Relaxed surfaces of BaPtPSi2 (I4mm)

Miller indices refer to the conventional cell with roughly a = 4.4 Å, c = 9.8 Å. A slab's termination, or an adsorbate's site, needn't be the most stable one. Unless it was free, the lattice is the bulk crystal's, which may come from another functional.

A (001) slab (6 Ba, 6 P, 6 Pt and 12 Si atoms), relaxed in PBEsol with the first 10 atoms held:
30
Lattice="6.2168 0 0 0 6.2168 0 0 0 28.9653" pbc="T T F"
Ba 3.108 0 12.791
Ba 0 3.108 12.791
P 0 0 13.838
P 3.108 3.108 13.838
Si 1.554 1.554 15.164
Si 4.663 1.554 15.164
Si 1.554 4.663 15.164
Si 4.663 4.663 15.164
Pt 3.108 0 16.174
Pt 0 3.108 16.174
Ba 0 0 7.948
Ba 3.108 3.108 7.948
P 3.108 0 9.065
P 0 3.108 9.065
Si 1.555 1.553 10.305
Si 4.664 1.555 10.305
Si 1.553 4.661 10.305
Si 4.661 4.664 10.305
Pt 0 0 11.278
Pt 3.108 3.108 11.278
Ba 0 0 17.883
Ba 3.108 3.108 17.883
P 3.108 0 18.614
P 0 3.108 18.614
Si 3.978 0.869 20.6
Si 0.869 2.239 20.6
Si 5.347 3.978 20.6
Si 2.239 5.347 20.6
Pt 0 0 20.94
Pt 3.108 3.108 20.94

A (103) slab (6 Ba, 6 P, 6 Pt and 12 Si atoms), relaxed in PBEsol with the first 10 atoms held:
30
Lattice="4.3959 0 0 -2.198 8.2099 0 0 0 30.2041" pbc="T T F"
Si 0 2.573 13.138
P 0 0.017 13.382
Pt 2.198 3.175 13.949
Ba 0 5.838 13.851
Si 2.198 0.808 14.447
Si 2.198 7.252 15.757
P 2.198 4.696 16.001
Ba 0 2.308 16.47
Pt 0 7.854 16.568
Si 0 5.487 17.066
Si 2.198 1.257 8.111
P 0 7.159 8.205
Ba 2.198 4.654 8.469
Pt 0 1.946 8.932
Si 2.198 7.806 9.165
Si 0 6.085 10.513
P 0 3.572 10.701
Ba 2.198 1.094 11.302
Pt 2.198 6.678 11.336
Si 2.199 4.326 11.797
Si 2.198 3.657 18.457
P 2.198 1.132 18.666
Ba 2.198 6.984 19.03
Pt 0 4.332 19.215
Si 0.001 1.982 19.707
Si 2.198 0.035 21.207
P 0.001 5.85 21.176
Pt 0 0.66 21.665
Ba 2.198 3.487 21.88
Si 2.198 6.598 22.393

A (110) slab (10 Ba, 10 P, 10 Pt and 20 Si atoms), relaxed in PBEsol:
50
Lattice="6.2168 0 0 0 9.7823 0 0 0 31.342" pbc="T T F"
Si 1.237 7.323 8.235
Si 4.98 7.323 8.235
Ba 3.108 0.088 9.219
Ba 0 4.552 9.233
Pt 3.108 6.318 9.486
P 0 8.818 9.497
P 3.108 3.851 9.661
Pt 0 1.306 9.868
Si 1.621 2.58 11.002
Si 4.596 2.58 11.002
Si 1.541 7.4 10.978
Si 4.676 7.4 10.978
P 3.108 8.73 12.445
Pt 3.108 1.502 12.55
P 0 3.887 12.487
Pt 0 6.381 12.522
Ba 0 0.005 12.623
Ba 3.108 4.924 12.651
Si 1.582 2.527 14.137
Si 4.635 2.527 14.137
Si 1.525 7.411 14.113
Si 4.692 7.411 14.113
Pt 0 1.542 15.678
P 3.108 3.82 15.683
Ba 0 4.875 15.683
Pt 3.108 6.433 15.664
P 0 8.711 15.659
Ba 3.108 9.766 15.659
Si 1.583 2.52 17.229
Si 4.633 2.52 17.229
Si 1.527 7.419 17.205
Si 4.69 7.419 17.205
Ba 0 0.032 18.691
Ba 3.108 4.896 18.719
Pt 3.108 1.49 18.82
Pt 0 6.393 18.792
P 0 3.839 18.897
P 3.108 8.778 18.855
Si 1.487 7.472 20.34
Si 4.73 7.472 20.34
Si 1.567 2.509 20.364
Si 4.649 2.509 20.364
Pt 3.108 6.197 21.474
P 0 8.742 21.681
P 3.108 3.927 21.845
Pt 0 1.427 21.856
Ba 0 4.979 22.123
Ba 3.108 9.444 22.109
Si 1.871 2.432 23.107
Si 4.346 2.432 23.107

A (105) slab (12 Ba, 12 P, 12 Pt and 24 Si atoms), relaxed in PBEsol with the first 24 atoms held:
60
Lattice="8.7919 0 0 -2.198 12.0291 0 0 0 26.5245" pbc="T T F"
Ba 2.198 4.004 11.475
Ba 6.594 4.004 11.475
P 0 6.438 11.537
P 4.396 6.438 11.537
Si 0 8.985 11.856
Si 4.396 8.985 11.856
Si 2.198 6.977 12.749
Si 6.594 6.977 12.749
Pt 2.198 9.396 12.778
Pt 6.594 9.396 12.778
P 0 2.421 13.325
P 4.396 2.421 13.325
Ba 0 12.017 13.262
Ba 4.396 12.017 13.262
Si 0 4.969 13.643
Si 4.396 4.969 13.643
Si 2.198 2.961 14.537
Si 6.594 2.961 14.537
Pt 2.198 5.38 14.566
Pt 6.594 5.38 14.566
Ba 0 8.001 15.05
Ba 4.396 8.001 15.05
P 2.198 10.434 15.112
P 6.594 10.434 15.112
Ba 0.001 0.185 7.884
P 2.237 2.524 8.097
P 6.559 2.524 8.096
Si 2.189 4.811 8.428
Si 6.606 4.807 8.428
Si 4.399 2.885 9.099
Si 0.006 2.998 9.164
Pt 0.002 5.343 9.385
Pt 4.396 5.277 9.395
Ba 6.593 8.006 9.612
Ba 2.198 8.052 9.574
P -0.015 10.594 9.854
P 4.415 10.594 9.857
Si 2.227 0.998 10.093
Si 6.567 0.997 10.095
Si 2.194 11.037 10.917
Pt 0.002 1.42 11.039
Pt 4.397 1.409 11.031
Si 6.593 11.033 10.992
Si -0.011 0.802 15.493
Si 4.384 0.867 15.523
Pt 2.171 1.254 16.225
Pt 6.599 1.253 16.228
Si 0.121 10.904 16.431
Si 4.151 10.91 16.465
P 2.169 6.384 16.811
Ba 0.021 3.928 16.941
P 6.712 6.322 16.877
Ba 4.417 3.965 16.977
Si 2.13 8.645 17.487
Si 6.523 8.411 17.753
Pt -0.083 9.137 18.003
Pt 4.343 9.125 18.025
Si -0.043 6.729 18.271
Si 3.95 6.769 18.352
Ba 6.531 11.577 18.554
